Relaxed structures: R-3m RbHoS2(10-14) on Fm-3m Rb2Se(110)

4 cells of RbHoS2(10-14) on 3 of Rb2Se(110), with [1-210] along [001]; the film is strained by −0.7% and −4.9% in the plane and +1.5% along its normal. The learned potential PET-MAD placed the film on the substrate, for up to three pairs of terminations. DFT then relaxed up to 6 Å on each side of the interface, with the rest of the substrate held and the rest of the film rigid, and the same atoms of each slab alone.

The interface (28 Ho, 70 Rb, 56 S and 21 Se atoms), relaxed in r2SCAN+rVV10:
175
Lattice="0 7.9927 0 -16.955 0 0 0 0 53.76" pbc="T T F"
Rb -14.136 1.882 7.403
Rb -8.485 1.882 7.403
Rb -2.833 1.882 7.403
Rb -14.135 6.105 7.402
Rb -8.483 6.105 7.402
Rb -2.832 6.105 7.402
Se -11.315 7.99 7.61
Se -5.664 7.99 7.61
Se -0.012 7.99 7.61
Se -14.137 3.995 10.159
Se -8.485 3.995 10.159
Se -2.834 3.995 10.159
Rb -11.306 2.016 10.308
Rb -5.654 2.016 10.308
Rb -0.003 2.016 10.308
Rb -11.308 5.972 10.313
Rb -5.657 5.972 10.313
Rb -0.005 5.972 10.313
Se -11.303 0 13.089
Se -5.652 0 13.089
Se 0 0 13.089
Rb -14.129 1.998 13.089
Rb -8.477 1.998 13.089
Rb -2.826 1.998 13.089
Rb -14.129 5.994 13.089
Rb -8.477 5.994 13.089
Rb -2.826 5.994 13.089
Rb -11.303 1.998 15.914
Rb -5.652 1.998 15.914
Rb 0 1.998 15.914
Se -14.129 3.996 15.914
Se -8.477 3.996 15.914
Se -2.826 3.996 15.914
Rb -11.303 5.994 15.914
Rb -5.652 5.994 15.914
Rb 0 5.994 15.914
Se -11.303 0 18.74
Se -5.652 0 18.74
Se 0 0 18.74
Rb -14.129 1.998 18.74
Rb -8.477 1.998 18.74
Rb -2.826 1.998 18.74
Rb -14.129 5.994 18.74
Rb -8.477 5.994 18.74
Rb -2.826 5.994 18.74
Rb -5.614 5.934 21.442
Rb -5.603 2.064 21.453
Rb -11.324 2.043 21.57
Rb -0.046 2.014 21.564
Se -14.221 4.037 21.61
Se -8.482 4.006 21.596
Se -2.75 4.028 21.597
Rb -11.318 5.981 21.583
Rb -0.051 6.08 21.582
Se -5.458 7.981 24.019
Se -11.359 0.011 24.292
Rb -8.35 1.881 24.298
Rb -14.269 1.951 24.305
Rb -2.883 2.091 24.42
Rb -14.346 6.093 24.405
Rb -8.33 6.121 24.396
Se -0.192 0.128 24.53
Rb -2.792 6.025 24.465
Rb -4.584 0.331 27.304
Rb -12.836 0.331 27.387
Ho -0.182 0.322 27.42
S -15.398 2.402 27.365
S -7.085 2.363 27.401
S -15.376 6.291 27.522
S -7.061 6.328 27.543
Rb -12.896 4.35 27.647
Rb -4.556 4.349 27.669
S -2.047 2.372 27.85
S -2.044 6.297 27.878
Ho -8.741 0.339 28.028
Ho -0.161 4.34 27.959
S -10.53 2.367 28.089
Ho -8.702 4.343 28.118
S -10.517 6.31 28.101
S -0.22 0.353 30.347
S -8.674 0.357 30.616
Rb -14.718 2.297 30.649
S -0.188 4.334 30.554
Rb -6.191 2.336 30.72
Ho -2.009 2.307 30.675
S -8.662 4.334 30.684
Rb -14.737 6.393 30.736
Ho -2.002 6.382 30.681
Ho -10.537 2.345 30.797
Ho -10.531 6.345 30.804
Rb -6.209 6.355 30.787
S -12.297 0.346 31.023
S -3.81 0.346 30.986
S -12.32 4.349 31.025
S -3.794 4.347 30.987
S -10.345 2.339 33.483
S -1.867 2.339 33.483
S -10.345 6.335 33.483
S -1.867 6.335 33.483
Rb -16.409 0.362 33.756
Ho -12.168 0.358 33.754
Rb -7.931 0.362 33.756
Ho -3.691 0.358 33.754
Rb -16.409 4.358 33.756
Ho -12.168 4.355 33.754
Rb -7.931 4.358 33.756
Ho -3.691 4.355 33.754
S -13.995 2.38 34.028
S -5.517 2.38 34.028
S -13.995 6.376 34.028
S -5.517 6.376 34.028
S -12.072 0.341 36.5
S -3.595 0.341 36.5
S -12.072 4.337 36.5
S -3.595 4.337 36.5
Ho -13.895 2.357 36.771
Rb -9.659 2.36 36.773
Ho -5.418 2.357 36.771
Rb -1.181 2.36 36.773
Ho -13.895 6.353 36.771
Rb -9.659 6.356 36.773
Ho -5.418 6.353 36.771
Rb -1.181 6.356 36.773
S -15.722 0.382 37.044
S -7.245 0.382 37.044
S -15.722 4.378 37.044
S -7.245 4.378 37.044
S -13.8 2.339 39.516
S -5.322 2.339 39.516
S -13.8 6.335 39.516
S -5.322 6.335 39.516
Ho -15.623 0.358 39.788
Rb -11.386 0.362 39.789
Ho -7.145 0.358 39.788
Rb -2.909 0.362 39.789
Ho -15.623 4.355 39.788
Rb -11.386 4.358 39.789
Ho -7.145 4.355 39.788
Rb -2.909 4.358 39.789
S -8.972 2.38 40.061
S -0.494 2.38 40.061
S -8.972 6.376 40.061
S -0.494 6.376 40.061
S -15.515 0.37 42.565
S -7.037 0.37 42.565
S -15.515 4.366 42.565
S -7.037 4.366 42.565
Ho -8.822 2.367 42.828
Ho -0.345 2.367 42.828
Ho -8.822 6.363 42.828
Ho -0.345 6.363 42.828
Rb -13.14 2.367 42.895
Rb -4.663 2.367 42.895
Rb -13.14 6.364 42.895
Rb -4.663 6.364 42.895
S -10.692 0.37 42.99
S -2.214 0.37 42.99
S -10.692 4.367 42.99
S -2.214 4.367 42.99
Ho -10.703 0.371 45.633
Ho -2.225 0.371 45.633
S -8.824 2.369 45.603
S -0.346 2.369 45.603
Ho -10.703 4.368 45.633
Ho -2.225 4.368 45.633
S -8.824 6.365 45.603
S -0.346 6.365 45.603
S -12.388 2.369 46.141
S -3.91 2.369 46.141
S -12.388 6.366 46.141
S -3.91 6.366 46.141
Rb -14.888 0.37 46.306
Rb -6.41 0.37 46.306
Rb -14.888 4.367 46.306
Rb -6.41 4.367 46.306

The strained slab of R-3m RbHoS2(10-14) alone (28 Ho, 28 Rb and 56 S atoms), relaxed in r2SCAN+rVV10:
112
Lattice="0 7.9927 0 -16.955 0 0 0 0 33.6" pbc="T T F"
Rb -12.969 0.39 7.303
Rb -4.491 0.389 7.297
Rb -12.968 4.387 7.288
Rb -4.492 4.388 7.297
S -15.489 2.388 7.473
S -7.011 2.388 7.472
S -15.489 6.384 7.473
S -7.011 6.384 7.473
Ho -8.686 0.39 8
Ho -0.208 0.389 8
S -10.547 2.388 8.025
S -2.069 2.388 8.025
Ho -8.686 4.386 8
Ho -0.208 4.385 8
S -10.547 6.384 8.025
S -2.069 6.384 8.025
S -8.688 0.39 10.608
S -0.211 0.389 10.608
S -8.689 4.386 10.608
S -0.211 4.386 10.608
Rb -14.701 2.389 10.724
Rb -6.224 2.39 10.722
Rb -14.702 6.385 10.724
Rb -6.225 6.384 10.726
Ho -10.547 2.387 10.783
Ho -2.07 2.387 10.783
Ho -10.547 6.384 10.783
Ho -2.069 6.384 10.783
S -12.317 0.39 11.04
S -3.839 0.39 11.04
S -12.316 4.387 11.041
S -3.839 4.386 11.041
S -10.387 2.377 13.528
S -1.909 2.377 13.528
S -10.387 6.373 13.528
S -1.909 6.373 13.528
Rb -16.451 0.4 13.801
Ho -12.21 0.396 13.799
Rb -7.973 0.4 13.801
Ho -3.732 0.396 13.799
Rb -16.451 4.396 13.801
Ho -12.21 4.392 13.799
Rb -7.973 4.396 13.801
Ho -3.732 4.392 13.799
S -14.037 2.417 14.073
S -5.559 2.417 14.073
S -14.037 6.414 14.073
S -5.559 6.414 14.073
S -12.114 0.378 16.544
S -3.636 0.378 16.544
S -12.114 4.375 16.544
S -3.636 4.375 16.544
Ho -13.937 2.394 16.816
Rb -9.701 2.398 16.817
Ho -5.46 2.394 16.816
Rb -1.223 2.398 16.817
Ho -13.937 6.391 16.816
Rb -9.701 6.394 16.817
Ho -5.46 6.391 16.816
Rb -1.223 6.394 16.817
S -15.764 0.419 17.089
S -7.286 0.419 17.089
S -15.764 4.416 17.089
S -7.286 4.416 17.089
S -13.841 2.377 19.561
S -5.364 2.377 19.561
S -13.841 6.373 19.561
S -5.364 6.373 19.561
Ho -15.665 0.396 19.832
Rb -11.428 0.4 19.834
Ho -7.187 0.396 19.832
Rb -2.951 0.4 19.834
Ho -15.665 4.392 19.832
Rb -11.428 4.396 19.834
Ho -7.187 4.392 19.832
Rb -2.951 4.396 19.834
S -9.014 2.417 20.106
S -0.536 2.417 20.106
S -9.014 6.414 20.106
S -0.536 6.414 20.106
S -15.556 0.407 22.61
S -7.079 0.407 22.61
S -15.556 4.404 22.61
S -7.079 4.404 22.61
Rb -13.182 2.405 22.939
Ho -8.864 2.405 22.872
Rb -4.705 2.405 22.939
Ho -0.387 2.405 22.872
Rb -13.182 6.401 22.939
Ho -8.864 6.401 22.872
Rb -4.705 6.401 22.939
Ho -0.387 6.401 22.872
S -10.734 0.408 23.035
S -2.256 0.408 23.035
S -10.734 4.404 23.035
S -2.256 4.404 23.035
S -8.866 2.406 25.648
S -0.388 2.406 25.648
S -8.866 6.403 25.648
S -0.388 6.403 25.648
Ho -10.744 0.409 25.677
Ho -2.267 0.409 25.677
Ho -10.744 4.405 25.677
Ho -2.267 4.405 25.677
S -12.43 2.407 26.186
S -3.952 2.407 26.186
S -12.43 6.403 26.186
S -3.952 6.403 26.186
Rb -14.93 0.408 26.351
Rb -6.452 0.408 26.351
Rb -14.93 4.404 26.351
Rb -6.452 4.404 26.351
